Relaxed structures from a DFT study of Si on an inner site of N in free-standing monolayer MoSi2N4

They can include metastable forms and reference structures, such as a clean host or a free molecule. Learned potentials proposed many of the starting structures, and made any amorphous part.

A slab (Mo36N143Si73, net moment 1 μB), relaxed in HSE06:
252
Lattice="17.2989 0 0 -8.6494 14.9813 0 0 0 23" pbc="T T F"
N 1.449 0.83 7.897
N 4.338 0.826 7.899
N 7.212 0.83 7.919
N 10.087 0.83 7.919
N 12.96 0.826 7.899
N 15.849 0.83 7.897
N 0 3.339 7.898
N 2.886 3.331 7.917
N 5.767 3.329 7.924
N 8.649 3.329 7.923
N 11.531 3.329 7.924
N 14.413 3.331 7.918
N -1.442 5.839 7.9
N 1.442 5.839 7.901
N 4.325 5.827 7.924
N 7.208 5.827 7.923
N 10.091 5.827 7.923
N 12.974 5.827 7.924
N -2.884 8.327 7.921
N 0 8.329 7.92
N 2.884 8.327 7.921
N 5.767 8.324 7.924
N 8.649 8.324 7.924
N 11.531 8.324 7.924
N -4.324 10.819 7.923
N -1.441 10.821 7.92
N 1.441 10.821 7.921
N 4.324 10.82 7.923
N 7.208 10.822 7.927
N 10.091 10.822 7.927
N -5.757 13.312 7.908
N -2.879 13.314 7.921
N 0 13.315 7.919
N 2.879 13.314 7.922
N 5.757 13.313 7.908
N 8.649 13.316 7.917
Si 0 1.667 8.391
Si 2.894 1.659 8.394
Si 5.77 1.662 8.414
Si 8.649 1.664 8.418
Si 11.529 1.662 8.414
Si 14.405 1.659 8.394
Si -1.441 4.173 8.4
Si 1.441 4.172 8.4
Si 4.325 4.162 8.422
Si 7.208 4.162 8.42
Si 10.091 4.162 8.42
Si 12.973 4.162 8.422
Si -2.882 6.662 8.415
Si 0 6.663 8.41
Si 2.882 6.661 8.415
Si 5.766 6.659 8.42
Si 8.649 6.659 8.42
Si 11.532 6.659 8.42
Si -4.325 9.156 8.419
Si -1.442 9.157 8.417
Si 1.442 9.157 8.417
Si 4.325 9.156 8.419
Si 7.208 9.157 8.421
Si 10.091 9.157 8.421
Si -5.764 11.653 8.418
Si -2.882 11.651 8.418
Si 0 11.652 8.417
Si 2.882 11.651 8.418
Si 5.764 11.653 8.418
Si 8.649 11.654 8.425
Si -7.2 14.148 8.397
Si -4.319 14.148 8.413
Si -1.439 14.148 8.417
Si 1.439 14.148 8.417
Si 4.319 14.148 8.414
Si 7.2 14.149 8.398
N 2.946 1.626 10.124
N 14.353 1.625 10.124
N 0 1.662 10.11
N -1.439 4.217 10.127
N 1.439 4.216 10.128
N 0 6.665 10.149
N -7.179 14.129 10.131
N 7.179 14.13 10.132
N 5.777 1.662 10.15
N 8.649 1.664 10.153
N 11.521 1.661 10.151
N 4.328 4.163 10.157
N 7.209 4.163 10.154
N 10.09 4.163 10.154
N 12.971 4.163 10.157
N -2.885 6.665 10.151
N 2.885 6.665 10.151
N 5.768 6.659 10.155
N 8.649 6.66 10.155
N 11.531 6.659 10.155
N -4.325 9.156 10.154
N -1.442 9.158 10.152
N 1.442 9.158 10.152
N 4.325 9.156 10.154
N 7.209 9.157 10.156
N 10.09 9.157 10.156
N -5.763 11.651 10.154
N -2.881 11.651 10.153
N 0 11.652 10.152
N 2.881 11.651 10.153
N 5.763 11.652 10.155
N 8.649 11.655 10.161
N -4.318 14.146 10.153
N -1.438 14.146 10.152
N 1.438 14.146 10.152
N 4.318 14.146 10.153
Mo 1.516 2.522 11.298
Mo 15.782 2.523 11.298
Mo 8.65 14.916 11.312
Mo 2.898 0.006 11.386
Mo 14.401 0.006 11.387
Mo 4.342 2.49 11.386
Mo 7.212 2.497 11.383
Mo 10.087 2.497 11.384
Mo 12.956 2.49 11.387
Mo -2.885 5.006 11.386
Mo 0 5.001 11.381
Mo 2.884 5.006 11.386
Mo 5.768 4.995 11.385
Mo 8.649 4.995 11.385
Mo 11.531 4.995 11.385
Mo -4.326 7.493 11.384
Mo -1.442 7.495 11.382
Mo 1.442 7.495 11.382
Mo 4.326 7.493 11.384
Mo 7.208 7.492 11.386
Mo 10.09 7.492 11.386
Mo -5.765 9.987 11.384
Mo -2.882 9.988 11.384
Mo 0 9.988 11.384
Mo 2.882 9.988 11.384
Mo 5.765 9.988 11.385
Mo 8.649 9.99 11.387
Mo -7.2 12.484 11.392
Mo -4.321 12.481 11.384
Mo -1.44 12.483 11.384
Mo 1.44 12.483 11.384
Mo 4.321 12.482 11.384
Mo 7.199 12.484 11.392
Mo -2.875 14.979 11.383
Mo 0 14.979 11.384
Mo 2.875 14.979 11.383
N 2.891 1.655 12.635
N 5.778 1.661 12.616
N 8.649 1.664 12.615
N 11.52 1.661 12.616
N 14.407 1.655 12.636
N -1.438 4.158 12.63
N 1.438 4.157 12.631
N 4.325 4.162 12.614
N 7.209 4.162 12.616
N 10.09 4.162 12.616
N 12.973 4.162 12.614
N -2.885 6.666 12.615
N 0 6.661 12.612
N 2.885 6.666 12.615
N 5.767 6.659 12.616
N 8.649 6.66 12.617
N 11.532 6.659 12.616
N -4.325 9.156 12.615
N -1.441 9.157 12.615
N 1.441 9.157 12.615
N 4.325 9.156 12.615
N 7.208 9.156 12.616
N 10.091 9.156 12.616
N -5.76 11.649 12.615
N 5.76 11.649 12.616
N -2.881 11.651 12.616
N 0 11.651 12.616
N 2.881 11.651 12.616
N 8.649 11.656 12.618
N -4.318 14.147 12.614
N -1.438 14.146 12.616
N 1.438 14.147 12.617
N 4.318 14.147 12.615
N -7.214 14.174 12.634
N 7.214 14.175 12.635
Si -0.001 1.774 12.824
Si 5.774 1.662 14.348
Si 8.649 1.664 14.35
Si 11.525 1.662 14.348
Si 4.325 4.16 14.347
Si 7.208 4.161 14.349
Si 10.091 4.161 14.349
Si 12.973 4.16 14.347
Si -2.886 6.663 14.347
Si 0 6.663 14.347
Si 2.885 6.663 14.347
Si 5.766 6.657 14.349
Si 11.532 6.657 14.349
Si -4.325 9.154 14.349
Si -1.442 9.156 14.349
Si 1.442 9.156 14.349
Si 4.324 9.154 14.349
Si -5.762 11.646 14.348
Si -2.881 11.649 14.35
Si 5.762 11.646 14.348
Si -4.317 14.145 14.349
Si 4.316 14.145 14.35
Si 2.888 1.656 14.386
Si 14.41 1.656 14.387
Si -1.443 4.166 14.379
Si 1.443 4.167 14.379
Si 8.649 6.658 14.351
Si 7.208 9.154 14.35
Si 10.091 9.154 14.35
Si 2.881 11.649 14.35
Si 0 11.65 14.35
Si 8.649 11.652 14.351
Si -7.2 14.149 14.387
Si -1.439 14.147 14.351
Si 1.439 14.147 14.351
Si 7.199 14.149 14.388
N 4.34 0.826 14.849
N 7.212 0.83 14.849
N 10.087 0.83 14.849
N 5.767 3.327 14.845
N 8.649 3.328 14.847
N 11.532 3.327 14.846
N -1.445 5.837 14.846
N 1.445 5.837 14.846
N 4.324 5.825 14.845
N 7.208 5.825 14.848
N 10.091 5.825 14.848
N 12.975 5.825 14.845
N -2.884 8.325 14.848
N 0 8.325 14.846
N 2.884 8.325 14.848
N 5.766 8.322 14.847
N 8.649 8.323 14.848
N 11.532 8.322 14.847
N -4.322 10.817 14.847
N -1.441 10.819 14.848
N 1.441 10.819 14.848
N 4.322 10.817 14.848
N 7.207 10.82 14.847
N 10.092 10.82 14.847
N -5.755 13.306 14.844
N -2.878 13.313 14.847
N 0 13.314 14.849
N 2.878 13.313 14.848
N 5.755 13.306 14.845
N 12.958 0.826 14.85
Si -0.001 1.642 14.937
N 2.884 3.327 14.862
N 14.415 3.326 14.863
N 8.649 13.318 14.864
N 1.519 0.784 15.1
N 15.779 0.784 15.103
N 0 3.403 15.072

A slab (Mo36N143Si73, net moment 1 μB), relaxed in HSE06:
252
Lattice="17.2989 0 0 -8.6494 14.9813 0 0 0 23" pbc="T T F"
N 12.961 0.827 7.647
N 5.755 13.308 7.647
N 1.438 0.831 7.691
N 4.322 0.83 7.681
N 7.202 0.831 7.68
N 10.081 0.829 7.669
N 15.854 0.831 7.673
N -0.003 3.327 7.691
N 2.877 3.326 7.698
N 5.76 3.328 7.687
N 8.644 3.329 7.68
N 11.528 3.329 7.672
N 14.413 3.332 7.672
N -1.444 5.833 7.664
N 1.438 5.825 7.681
N 4.321 5.822 7.687
N 7.204 5.824 7.683
N 10.088 5.826 7.679
N 12.972 5.828 7.674
N -2.885 8.325 7.674
N -0.003 8.323 7.677
N 2.879 8.318 7.68
N 5.763 8.319 7.68
N 8.648 8.321 7.679
N 11.531 8.322 7.677
N -4.324 10.817 7.674
N -1.444 10.818 7.675
N 1.435 10.815 7.673
N 4.317 10.812 7.669
N 7.205 10.815 7.672
N 10.092 10.817 7.674
N -5.761 13.311 7.664
N -2.885 13.315 7.677
N -0.007 13.314 7.673
N 2.871 13.31 7.664
N 8.65 13.313 7.672
Si 4.316 14.144 8.149
Si -0.005 1.662 8.204
Si 2.879 1.659 8.193
Si 5.76 1.662 8.179
Si 8.643 1.663 8.173
Si 11.526 1.661 8.158
Si 14.406 1.66 8.152
Si -1.444 4.168 8.173
Si 1.434 4.161 8.193
Si 4.318 4.158 8.188
Si 7.203 4.16 8.18
Si 10.087 4.161 8.173
Si 12.972 4.162 8.168
Si -2.884 6.66 8.168
Si -0.003 6.658 8.174
Si 2.878 6.654 8.179
Si 5.762 6.655 8.18
Si 8.647 6.657 8.176
Si 11.531 6.658 8.173
Si -4.326 9.155 8.172
Si -1.444 9.155 8.172
Si 1.438 9.153 8.173
Si 4.32 9.151 8.173
Si 7.205 9.153 8.173
Si 10.09 9.154 8.173
Si -0.004 11.65 8.17
Si 2.877 11.648 8.165
Si 5.76 11.648 8.158
Si 8.649 11.65 8.168
Si -5.765 11.651 8.168
Si -2.884 11.651 8.172
Si -7.204 14.144 8.173
Si -4.327 14.146 8.173
Si -1.446 14.147 8.173
Si 1.434 14.146 8.165
Si 7.198 14.143 8.152
N 2.898 1.642 9.923
N 14.367 1.638 9.877
N -0.009 1.659 9.933
N 5.766 1.663 9.915
N 8.644 1.664 9.909
N 11.514 1.662 9.894
N -1.437 4.215 9.899
N 1.429 4.186 9.923
N 4.32 4.159 9.923
N 7.204 4.161 9.915
N 10.086 4.163 9.909
N 12.967 4.169 9.902
N -2.886 6.669 9.905
N -0.001 6.666 9.911
N 2.882 6.659 9.916
N 5.764 6.655 9.915
N 8.647 6.657 9.911
N 11.53 6.66 9.908
N -4.324 9.156 9.908
N -1.442 9.159 9.908
N 1.44 9.156 9.909
N 4.321 9.151 9.909
N 7.206 9.15 9.909
N 10.091 9.152 9.908
N -5.758 11.644 9.905
N 2.876 11.647 9.901
N 5.755 11.638 9.894
N 8.652 11.642 9.902
N -2.88 11.65 9.908
N -0.002 11.651 9.906
N -7.16 14.126 9.899
N -4.318 14.144 9.911
N -1.442 14.147 9.909
N 1.433 14.146 9.901
N 4.307 14.139 9.886
N 7.161 14.12 9.877
Mo 7.207 2.496 11.144
Mo 10.084 2.496 11.137
Mo 12.949 2.494 11.119
Mo 15.787 2.523 11.104
Mo -2.889 5.011 11.135
Mo -0.004 5.008 11.146
Mo 5.764 4.992 11.149
Mo 8.647 4.993 11.143
Mo 11.528 4.996 11.138
Mo -4.327 7.495 11.139
Mo -1.443 7.499 11.14
Mo 1.44 7.496 11.144
Mo 4.323 7.491 11.144
Mo 7.206 7.489 11.143
Mo 10.09 7.49 11.14
Mo -5.764 9.984 11.139
Mo -2.882 9.988 11.14
Mo 0 9.99 11.14
Mo 2.881 9.987 11.139
Mo 5.762 9.982 11.137
Mo 8.649 9.983 11.138
Mo -7.196 12.471 11.135
Mo -4.319 12.479 11.14
Mo -1.44 12.483 11.14
Mo 1.439 12.483 11.135
Mo 4.316 12.478 11.127
Mo 7.192 12.464 11.119
Mo 8.636 14.908 11.104
Mo -5.756 14.97 11.146
Mo -2.879 14.978 11.143
Mo -0.002 14.979 11.138
Mo 2.873 14.977 11.127
Mo 5.742 14.967 11.108
Mo 1.466 2.511 11.168
Mo 4.329 2.49 11.152
Mo 2.879 5.001 11.152
N 14.373 1.658 12.335
N 7.181 14.116 12.335
N 2.897 1.65 12.39
N 5.773 1.66 12.378
N 8.651 1.662 12.373
N 11.527 1.66 12.364
N -1.454 4.183 12.374
N 1.436 4.181 12.39
N 4.322 4.16 12.383
N 7.208 4.161 12.377
N 10.09 4.16 12.37
N 12.971 4.16 12.364
N -2.886 6.668 12.371
N -0.002 6.669 12.377
N 2.883 6.667 12.378
N 5.766 6.659 12.377
N 8.649 6.658 12.373
N 11.532 6.659 12.371
N -4.323 9.156 12.372
N -1.441 9.16 12.373
N 1.441 9.16 12.374
N 4.323 9.158 12.373
N 7.207 9.155 12.37
N 10.091 9.154 12.371
N -5.76 11.645 12.371
N 5.759 11.65 12.364
N -2.879 11.651 12.373
N 0.002 11.653 12.371
N 2.882 11.653 12.367
N 8.647 11.65 12.364
N -7.196 14.127 12.374
N -4.316 14.142 12.376
N -1.437 14.147 12.374
N 1.442 14.147 12.367
N 4.319 14.146 12.355
Si -0.125 1.593 12.747
Si 14.418 1.703 14.036
Si 7.242 14.132 14.036
Si 2.896 1.677 14.108
Si 5.775 1.664 14.11
Si 8.659 1.665 14.106
Si 11.545 1.667 14.096
Si -1.441 4.169 14.096
Si 1.459 4.166 14.108
Si 4.334 4.167 14.113
Si 7.213 4.163 14.109
Si 10.095 4.163 14.103
Si 12.972 4.171 14.093
Si -2.878 6.664 14.102
Si 0.006 6.666 14.107
Si 2.887 6.666 14.11
Si 5.77 6.662 14.109
Si 8.652 6.66 14.106
Si 11.535 6.661 14.103
Si -4.32 9.158 14.105
Si -1.437 9.16 14.106
Si 1.446 9.162 14.106
Si 4.33 9.163 14.106
Si 7.211 9.158 14.103
Si 10.095 9.156 14.103
Si 8.656 11.646 14.093
Si -5.759 11.653 14.102
Si -2.877 11.654 14.106
Si 0.007 11.656 14.104
Si 2.89 11.659 14.099
Si 5.775 11.662 14.096
Si -7.201 14.146 14.095
Si -1.433 14.15 14.106
Si -4.315 14.15 14.107
Si 1.451 14.152 14.099
Si 4.339 14.157 14.083
N 16.013 0.922 14.417
N 4.33 0.834 14.614
N 7.218 0.833 14.608
N 10.107 0.834 14.602
N 13.014 0.843 14.591
N 2.887 3.331 14.627
N 5.772 3.329 14.612
N 8.656 3.329 14.606
N 11.541 3.33 14.6
N 14.426 3.331 14.602
N -1.436 5.828 14.608
N 1.445 5.83 14.614
N 4.328 5.831 14.612
N 7.211 5.828 14.608
N 10.095 5.827 14.604
N 12.98 5.828 14.602
N -2.878 8.326 14.606
N 0.005 8.329 14.609
N 2.888 8.331 14.608
N 5.77 8.329 14.606
N 8.652 8.326 14.604
N 11.536 8.325 14.604
N -4.319 10.822 14.606
N -1.435 10.824 14.606
N 1.45 10.828 14.604
N 4.335 10.833 14.602
N 7.213 10.827 14.6
N 10.096 10.823 14.602
N -5.762 13.321 14.607
N -2.875 13.318 14.608
N 0.011 13.32 14.604
N 2.901 13.327 14.597
N 5.795 13.346 14.591
N 8.656 13.325 14.601
N 1.444 0.843 14.675
N 0.01 3.326 14.675
Si 0.054 1.696 15.353

A slab (Mo36N143Si73, charge -1), relaxed in r2SCAN+rVV10:
252
Lattice="17.3378 0 0 -8.6689 15.015 0 0 0 23" pbc="T T F"
N 1.452 0.83 7.888
N 4.346 0.828 7.885
N 7.227 0.833 7.903
N 10.11 0.833 7.903
N 12.992 0.828 7.885
N 15.886 0.83 7.888
N 0 3.345 7.888
N 2.891 3.337 7.905
N 5.779 3.336 7.908
N 8.669 3.337 7.906
N 11.558 3.336 7.908
N 14.447 3.337 7.905
N 4.334 5.839 7.908
N 7.224 5.839 7.906
N 10.114 5.839 7.906
N 13.004 5.839 7.908
N -1.445 5.852 7.885
N 1.445 5.852 7.885
N -2.89 8.345 7.903
N 0 8.349 7.901
N 2.89 8.345 7.903
N 5.779 8.342 7.906
N 8.669 8.342 7.906
N 11.558 8.342 7.906
N -4.332 10.842 7.903
N -1.444 10.845 7.901
N 1.443 10.845 7.901
N 4.331 10.842 7.903
N 7.223 10.844 7.908
N 10.114 10.844 7.908
N -5.768 13.34 7.886
N -2.884 13.343 7.901
N 0 13.345 7.901
N 2.883 13.343 7.901
N 5.768 13.34 7.886
N 8.669 13.345 7.905
Si 0 1.668 8.395
Si 2.896 1.662 8.396
Si 5.78 1.665 8.404
Si 8.669 1.667 8.406
Si 11.557 1.665 8.404
Si 14.441 1.662 8.396
Si -1.443 4.18 8.396
Si 1.442 4.18 8.396
Si 4.332 4.17 8.413
Si 7.223 4.17 8.408
Si 10.115 4.17 8.408
Si 13.006 4.169 8.413
Si -2.887 6.676 8.404
Si 0 6.678 8.4
Si 2.887 6.676 8.404
Si 5.778 6.673 8.408
Si 8.669 6.673 8.408
Si 11.56 6.673 8.408
Si -4.334 9.176 8.406
Si -1.445 9.178 8.404
Si 1.444 9.178 8.404
Si 4.333 9.176 8.406
Si 7.224 9.177 8.408
Si 10.114 9.177 8.408
Si -5.776 11.679 8.404
Si -2.888 11.678 8.404
Si 0 11.678 8.404
Si 2.887 11.678 8.404
Si 5.776 11.679 8.404
Si 8.669 11.681 8.413
Si -7.215 14.178 8.396
Si -4.33 14.178 8.4
Si -1.443 14.179 8.404
Si 1.443 14.179 8.404
Si 4.33 14.178 8.4
Si 7.215 14.178 8.397
N 2.94 1.635 10.119
N 14.397 1.635 10.119
N 0 1.668 10.108
N 5.788 1.665 10.137
N 8.669 1.667 10.138
N 11.55 1.665 10.137
N -1.441 4.232 10.119
N 1.441 4.232 10.119
N 4.336 4.172 10.144
N 7.225 4.171 10.14
N 10.113 4.171 10.14
N 13.002 4.171 10.144
N -2.891 6.683 10.137
N 0 6.687 10.135
N 2.891 6.683 10.137
N 5.78 6.673 10.14
N 8.669 6.673 10.14
N 11.558 6.673 10.14
N -4.334 9.176 10.138
N -1.445 9.181 10.137
N 1.444 9.181 10.137
N 4.333 9.176 10.138
N 7.224 9.175 10.14
N 10.113 9.175 10.14
N -5.772 11.672 10.137
N -2.885 11.676 10.137
N 0 11.678 10.137
N 2.885 11.676 10.137
N 5.772 11.673 10.137
N 8.669 11.677 10.144
N -7.17 14.154 10.119
N -4.323 14.174 10.135
N -1.441 14.178 10.137
N 1.441 14.178 10.137
N 4.322 14.174 10.135
N 7.169 14.154 10.119
Mo 1.51 2.541 11.313
Mo 15.827 2.54 11.313
Mo 8.669 14.939 11.314
Mo 4.347 2.494 11.387
Mo 7.227 2.501 11.383
Mo 10.111 2.501 11.383
Mo 12.991 2.494 11.387
Mo -2.889 5.02 11.387
Mo 0 5.02 11.385
Mo 2.889 5.02 11.387
Mo 5.779 5.005 11.385
Mo 8.669 5.005 11.384
Mo 11.559 5.005 11.385
Mo -4.335 7.51 11.383
Mo -1.445 7.516 11.383
Mo 1.445 7.516 11.383
Mo 4.335 7.511 11.383
Mo 7.224 7.507 11.384
Mo 10.113 7.507 11.384
Mo -5.777 10.008 11.383
Mo -2.888 10.011 11.383
Mo 0 10.013 11.383
Mo 2.888 10.011 11.383
Mo 5.777 10.008 11.383
Mo 8.669 10.01 11.385
Mo -7.211 12.506 11.387
Mo -4.328 12.508 11.383
Mo -1.443 12.511 11.383
Mo 1.442 12.511 11.383
Mo 4.327 12.508 11.382
Mo 7.21 12.506 11.387
Mo -5.766 15.008 11.385
Mo -2.883 15.011 11.382
Mo 0 15.013 11.383
Mo 2.882 15.011 11.382
Mo 5.766 15.007 11.385
N 2.893 1.659 12.647
N 5.79 1.664 12.629
N 8.669 1.667 12.628
N 11.548 1.664 12.629
N 14.444 1.659 12.647
N -1.439 4.178 12.647
N 1.438 4.179 12.648
N 4.335 4.171 12.628
N 7.225 4.171 12.628
N 10.113 4.171 12.628
N 13.003 4.171 12.628
N -2.892 6.685 12.629
N 0 6.685 12.629
N 2.891 6.685 12.629
N 5.78 6.674 12.628
N 8.669 6.673 12.629
N 11.558 6.674 12.628
N -4.334 9.176 12.628
N -1.445 9.18 12.63
N 1.444 9.18 12.63
N 4.333 9.176 12.628
N 7.224 9.175 12.628
N 10.114 9.175 12.628
N -5.77 11.671 12.629
N -2.886 11.676 12.63
N 0 11.678 12.63
N 2.885 11.676 12.63
N 5.77 11.671 12.629
N 8.669 11.678 12.627
N -7.214 14.182 12.647
N -4.324 14.175 12.629
N -1.441 14.178 12.629
N 1.441 14.178 12.63
N 4.324 14.175 12.629
N 7.214 14.183 12.647
Si 0 1.669 12.804
Si 2.889 1.66 14.392
Si 5.784 1.666 14.359
Si 8.669 1.667 14.36
Si 11.554 1.666 14.359
Si 14.448 1.66 14.393
Si -1.437 4.175 14.392
Si 1.437 4.175 14.393
Si 4.331 4.169 14.357
Si 7.223 4.17 14.36
Si 10.115 4.17 14.36
Si 13.007 4.168 14.358
Si -2.89 6.678 14.359
Si 0 6.68 14.361
Si 2.889 6.678 14.359
Si 5.778 6.673 14.36
Si 8.669 6.673 14.361
Si 11.559 6.673 14.36
Si -4.334 9.176 14.36
Si -1.445 9.178 14.362
Si 1.445 9.178 14.362
Si 4.334 9.176 14.36
Si 7.224 9.177 14.36
Si 10.114 9.177 14.36
Si -5.775 11.676 14.359
Si -2.888 11.677 14.362
Si 0 11.678 14.362
Si 2.887 11.677 14.362
Si 5.775 11.676 14.359
Si 8.669 11.683 14.357
Si -7.217 14.186 14.392
Si -4.328 14.177 14.361
Si -1.443 14.18 14.362
Si 1.443 14.18 14.362
Si 4.328 14.177 14.361
Si 7.217 14.186 14.393
N 4.35 0.829 14.864
N 7.228 0.833 14.864
N 10.109 0.833 14.864
N 12.987 0.829 14.865
Si -0.001 1.668 14.909
N 2.889 3.336 14.877
N 5.779 3.336 14.86
N 8.669 3.337 14.862
N 11.559 3.336 14.861
N 14.448 3.336 14.877
N 4.333 5.839 14.861
N 7.224 5.839 14.862
N 10.114 5.839 14.862
N 13.004 5.839 14.861
N -1.448 5.855 14.864
N 1.448 5.856 14.864
N -2.891 8.346 14.864
N 0 8.349 14.865
N 2.89 8.346 14.864
N 5.779 8.342 14.862
N 8.669 8.342 14.862
N 11.558 8.342 14.862
N -4.331 10.841 14.864
N -1.444 10.845 14.865
N 1.443 10.845 14.865
N 4.331 10.841 14.864
N 7.223 10.845 14.86
N 10.114 10.845 14.86
N -5.767 13.336 14.864
N -2.884 13.343 14.865
N 0 13.345 14.865
N 2.883 13.343 14.865
N 5.766 13.336 14.865
N 8.669 13.348 14.877
N 1.523 0.789 15.112
N 15.814 0.789 15.115
N 0 3.428 15.113
